Relaxed structures: In0.0625Ga0.9375As/GaAs0.9375P0.0625 on GaAs(001)

Each layer is strained to the substrate's lattice, and an alloy is one quasirandom cell.

A superlattice of the two layers (As47Ga46In2P), relaxed in r2SCAN:
96
Lattice="7.9917 0 0 0 7.9917 0 0 0 33.9851" pbc="T T T"
In 0 0.01 0.722
Ga 3.996 0 0.747
Ga 0 3.991 0.722
Ga 3.996 3.996 0.745
As 2.083 0.002 2.239
As 5.909 0.002 2.239
As 1.993 3.994 2.157
As 5.999 3.994 2.157
Ga 2.011 2.015 3.606
Ga 5.981 2.015 3.606
Ga 2.009 5.977 3.602
Ga 5.982 5.977 3.602
As 0 1.998 5.006
As 3.996 2.011 5.026
As 0 5.993 5.005
As 3.996 5.98 5.022
Ga 0 -0.001 6.426
Ga 0 3.996 6.425
Ga 3.996 3.997 6.424
Ga 3.996 7.991 6.425
As 2.011 3.996 7.825
As 5.98 3.996 7.825
As 1.999 7.991 7.845
As 5.993 7.991 7.845
Ga 2.014 2.011 9.245
Ga 5.977 2.011 9.245
Ga 2.014 5.98 9.246
Ga 5.978 5.98 9.246
As 0 2.084 10.61
As 0 5.907 10.611
As 3.996 1.995 10.692
As 3.996 5.996 10.692
In 0 0 12.125
Ga 0 3.995 12.107
Ga 3.996 3.996 12.109
Ga 3.996 7.991 12.121
As 1.999 3.996 13.531
As 5.993 3.996 13.531
As 2.092 -0.001 13.628
As 5.899 -0.001 13.628
Ga 2.018 2.02 14.985
Ga 5.974 2.02 14.985
Ga 2.017 5.971 14.986
Ga 5.975 5.971 14.986
As 0 2.001 16.373
As 3.996 2.022 16.417
As 0 5.989 16.375
As 3.996 5.968 16.419
Ga 0 0 17.785
Ga 3.996 0 17.799
Ga 0 3.994 17.794
Ga 3.996 3.994 17.844
As 1.993 0.002 19.206
As 5.999 0.002 19.206
As 1.985 3.993 19.224
As 6.007 3.993 19.224
Ga 1.989 1.994 20.629
Ga 6.003 1.994 20.629
Ga 1.993 5.997 20.62
Ga 5.999 5.997 20.62
As 3.996 1.997 22.026
As 0 5.996 22.033
As 3.996 5.995 22.023
As 0 1.995 22.055
Ga 3.996 -0.001 23.433
Ga 3.996 3.996 23.433
Ga 0 4.007 23.454
Ga 0 7.98 23.454
As 2.007 4.005 24.855
As 5.985 4.005 24.855
As 2.005 7.983 24.85
As 5.987 7.983 24.85
Ga 1.998 1.995 26.244
Ga 5.993 1.995 26.244
Ga 2.042 5.998 26.28
Ga 5.95 5.998 26.28
As 3.996 1.988 27.642
P 3.996 6.005 27.637
As 0 1.996 27.655
As 0 5.997 27.653
Ga 3.996 4.045 28.975
Ga 3.996 7.944 29.022
Ga 0 3.999 29.059
Ga 0 7.989 29.069
As 2.033 4.007 30.419
As 5.959 4.007 30.419
As 2.012 7.983 30.461
As 5.98 7.983 30.461
Ga 2.034 2.018 31.84
Ga 5.958 2.018 31.84
Ga 2.02 5.976 31.86
Ga 5.972 5.976 31.86
As 0 2.093 33.187
As 0 5.903 33.214
As 3.996 1.999 33.309
As 3.996 5.993 33.311
